Relaxed structures from a DFT study of SiCl adsorbed on Cu(111)

They can include metastable forms and reference structures, such as a clean host or a free molecule. Learned potentials proposed many of the starting structures, and made any amorphous part.

A slab (ClCu64Si), relaxed in rev-vdW-DF2 with the first 32 atoms held:
66
Lattice="10.2041 0 0 -5.102 8.837 0 0 0 22.5" pbc="T T F"
Cu 1.276 0.736 6
Cu 3.826 0.736 6
Cu 6.378 0.736 6
Cu 8.929 0.736 6
Cu 0 2.946 6
Cu 2.551 2.946 6
Cu 5.102 2.946 6
Cu 7.653 2.946 6
Cu -1.276 5.155 6
Cu 1.275 5.155 6
Cu 3.826 5.155 6
Cu 6.378 5.155 6
Cu -2.551 7.364 6
Cu 0 7.364 6
Cu 2.551 7.364 6
Cu 5.102 7.364 6
Cu 0 0 8.083
Cu 2.551 0 8.083
Cu 5.102 0 8.083
Cu 7.653 0 8.083
Cu -1.276 2.209 8.083
Cu 1.275 2.209 8.083
Cu 3.826 2.209 8.083
Cu 6.378 2.209 8.083
Cu -2.551 4.418 8.083
Cu 0 4.418 8.083
Cu 2.551 4.418 8.083
Cu 5.102 4.418 8.083
Cu -3.827 6.628 8.083
Cu -1.276 6.628 8.083
Cu 1.276 6.628 8.083
Cu 3.826 6.628 8.083
Cu -1.302 3.7 10.15
Cu 1.244 3.699 10.136
Cu 3.789 3.702 10.15
Cu -0.029 5.904 10.15
Cu -0.032 1.49 10.155
Cu 2.514 1.495 10.151
Cu 5.067 1.493 10.153
Cu 7.622 1.491 10.156
Cu 6.345 3.705 10.15
Cu -2.577 5.906 10.159
Cu 2.52 5.91 10.155
Cu 5.063 5.909 10.158
Cu -3.861 8.126 10.158
Cu -1.312 8.117 10.15
Cu 1.244 8.118 10.156
Cu 3.797 8.117 10.154
Cu 3.797 0.744 12.217
Cu 8.87 0.74 12.219
Cu 1.231 0.762 12.241
Cu 6.335 0.76 12.225
Cu -0.127 2.916 12.223
Cu 2.584 2.927 12.221
Cu 5.081 2.967 12.217
Cu 7.587 2.967 12.218
Cu -1.311 5.175 12.242
Cu 3.783 5.18 12.24
Cu 6.335 5.181 12.217
Cu 1.24 5.277 12.224
Cu -2.595 7.387 12.217
Cu -0.052 7.408 12.218
Cu 2.518 7.412 12.219
Cu 5.064 7.386 12.218
Si 1.223 3.708 13.854
Cl 1.235 3.707 15.915

A slab (ClCu64Si), relaxed in rev-vdW-DF2 with the first 32 atoms held:
66
Lattice="10.2041 0 0 -5.102 8.837 0 0 0 22.5" pbc="T T F"
Cu 1.276 0.736 6
Cu 3.826 0.736 6
Cu 6.378 0.736 6
Cu 8.929 0.736 6
Cu 0 2.946 6
Cu 2.551 2.946 6
Cu 5.102 2.946 6
Cu 7.653 2.946 6
Cu -1.276 5.155 6
Cu 1.275 5.155 6
Cu 3.826 5.155 6
Cu 6.378 5.155 6
Cu -2.551 7.364 6
Cu 0 7.364 6
Cu 2.551 7.364 6
Cu 5.102 7.364 6
Cu 0 0 8.083
Cu 2.551 0 8.083
Cu 5.102 0 8.083
Cu 7.653 0 8.083
Cu -1.276 2.209 8.083
Cu 1.275 2.209 8.083
Cu 3.826 2.209 8.083
Cu 6.378 2.209 8.083
Cu -2.551 4.418 8.083
Cu 0 4.418 8.083
Cu 2.551 4.418 8.083
Cu 5.102 4.418 8.083
Cu -3.827 6.628 8.083
Cu -1.276 6.628 8.083
Cu 1.276 6.628 8.083
Cu 3.826 6.628 8.083
Cu 5.065 1.487 10.143
Cu 6.337 3.705 10.148
Cu -2.582 5.916 10.144
Cu -0.033 5.91 10.147
Cu 2.522 5.908 10.145
Cu -1.309 8.12 10.144
Cu 1.243 8.119 10.147
Cu -0.032 1.491 10.156
Cu 2.52 1.495 10.163
Cu 7.617 1.499 10.161
Cu -1.316 3.7 10.161
Cu 1.251 3.699 10.159
Cu 3.802 3.703 10.151
Cu 5.071 5.902 10.151
Cu -3.861 8.116 10.163
Cu 3.8 8.113 10.159
Cu 3.777 0.736 12.218
Cu 6.343 0.739 12.216
Cu 1.229 0.763 12.22
Cu 8.889 0.761 12.22
Cu 5.054 2.876 12.215
Cu -0.041 2.967 12.22
Cu 2.511 2.968 12.245
Cu 7.603 2.974 12.248
Cu -1.296 5.183 12.216
Cu 1.215 5.183 12.216
Cu 3.715 5.219 12.229
Cu 6.412 5.231 12.216
Cu -2.576 7.407 12.218
Cu -0.041 7.388 12.217
Cu 2.497 7.402 12.216
Cu 5.063 7.388 12.245
Si 5.077 4.43 13.859
Cl 5.082 4.427 15.92

A slab (ClCu64Si), relaxed in rev-vdW-DF2 with the first 32 atoms held:
66
Lattice="10.2041 0 0 -5.102 8.837 0 0 0 22.5" pbc="T T F"
Cu 1.276 0.736 6
Cu 3.826 0.736 6
Cu 6.378 0.736 6
Cu 8.929 0.736 6
Cu 0 2.946 6
Cu 2.551 2.946 6
Cu 5.102 2.946 6
Cu 7.653 2.946 6
Cu -1.276 5.155 6
Cu 1.275 5.155 6
Cu 3.826 5.155 6
Cu 6.378 5.155 6
Cu -2.551 7.364 6
Cu 0 7.364 6
Cu 2.551 7.364 6
Cu 5.102 7.364 6
Cu 0 0 8.083
Cu 2.551 0 8.083
Cu 5.102 0 8.083
Cu 7.653 0 8.083
Cu -1.276 2.209 8.083
Cu 1.275 2.209 8.083
Cu 3.826 2.209 8.083
Cu 6.378 2.209 8.083
Cu -2.551 4.418 8.083
Cu 0 4.418 8.083
Cu 2.551 4.418 8.083
Cu 5.102 4.418 8.083
Cu -3.827 6.628 8.083
Cu -1.276 6.628 8.083
Cu 1.276 6.628 8.083
Cu 3.826 6.628 8.083
Cu -0.033 1.491 10.147
Cu 7.619 1.492 10.144
Cu -1.312 3.696 10.143
Cu -0.04 5.915 10.148
Cu -3.857 8.118 10.144
Cu 1.243 8.124 10.145
Cu 3.793 8.12 10.147
Cu 2.524 1.485 10.159
Cu 5.067 1.489 10.164
Cu 1.24 3.708 10.161
Cu 3.795 3.701 10.156
Cu 6.346 3.705 10.164
Cu -2.575 5.912 10.151
Cu 2.511 5.91 10.161
Cu 5.078 5.909 10.159
Cu -1.306 8.111 10.151
Cu 1.22 0.775 12.216
Cu 3.787 0.761 12.246
Cu 6.351 0.779 12.218
Cu 8.886 0.76 12.217
Cu -0.035 2.949 12.216
Cu 7.603 2.946 12.218
Cu 2.513 2.97 12.219
Cu 5.056 2.973 12.22
Cu -1.321 5.086 12.215
Cu 1.228 5.183 12.246
Cu 3.787 5.176 12.219
Cu 6.339 5.178 12.246
Cu -2.665 7.43 12.225
Cu 0.031 7.438 12.22
Cu 2.529 7.392 12.216
Cu 5.041 7.393 12.216
Si -1.312 6.642 13.86
Cl -1.319 6.629 15.921

A slab (ClCu64Si), relaxed in rev-vdW-DF2 with the first 32 atoms held:
66
Lattice="10.2041 0 0 -5.102 8.837 0 0 0 22.5" pbc="T T F"
Cu 1.276 0.736 6
Cu 3.826 0.736 6
Cu 6.378 0.736 6
Cu 8.929 0.736 6
Cu 0 2.946 6
Cu 2.551 2.946 6
Cu 5.102 2.946 6
Cu 7.653 2.946 6
Cu -1.276 5.155 6
Cu 1.275 5.155 6
Cu 3.826 5.155 6
Cu 6.378 5.155 6
Cu -2.551 7.364 6
Cu 0 7.364 6
Cu 2.551 7.364 6
Cu 5.102 7.364 6
Cu 0 0 8.083
Cu 2.551 0 8.083
Cu 5.102 0 8.083
Cu 7.653 0 8.083
Cu -1.276 2.209 8.083
Cu 1.275 2.209 8.083
Cu 3.826 2.209 8.083
Cu 6.378 2.209 8.083
Cu -2.551 4.418 8.083
Cu 0 4.418 8.083
Cu 2.551 4.418 8.083
Cu 5.102 4.418 8.083
Cu -3.827 6.628 8.083
Cu -1.276 6.628 8.083
Cu 1.276 6.628 8.083
Cu 3.826 6.628 8.083
Cu -1.303 8.119 10.149
Cu 1.243 8.119 10.135
Cu -0.039 1.49 10.158
Cu 2.525 1.488 10.159
Cu 5.073 1.486 10.15
Cu 7.622 1.492 10.155
Cu -1.306 3.699 10.154
Cu 1.241 3.707 10.158
Cu 3.79 3.699 10.15
Cu 6.346 3.7 10.157
Cu -2.582 5.91 10.157
Cu -0.032 5.908 10.154
Cu 2.514 5.914 10.151
Cu 5.067 5.912 10.153
Cu -3.859 8.124 10.15
Cu 3.788 8.121 10.151
Cu 1.233 0.763 12.217
Cu 3.792 0.756 12.244
Cu 8.885 0.763 12.239
Cu 6.342 0.861 12.224
Cu -0.038 2.967 12.218
Cu 2.506 2.969 12.217
Cu 5.049 2.991 12.219
Cu 7.62 2.995 12.219
Cu -1.335 5.159 12.219
Cu 1.23 5.18 12.24
Cu 3.796 5.163 12.217
Cu 6.334 5.18 12.225
Cu -0.127 7.332 12.222
Cu 2.58 7.347 12.221
Cu -2.617 7.386 12.218
Cu 5.079 7.386 12.217
Si 1.216 8.132 13.853
Cl 1.223 8.121 15.914
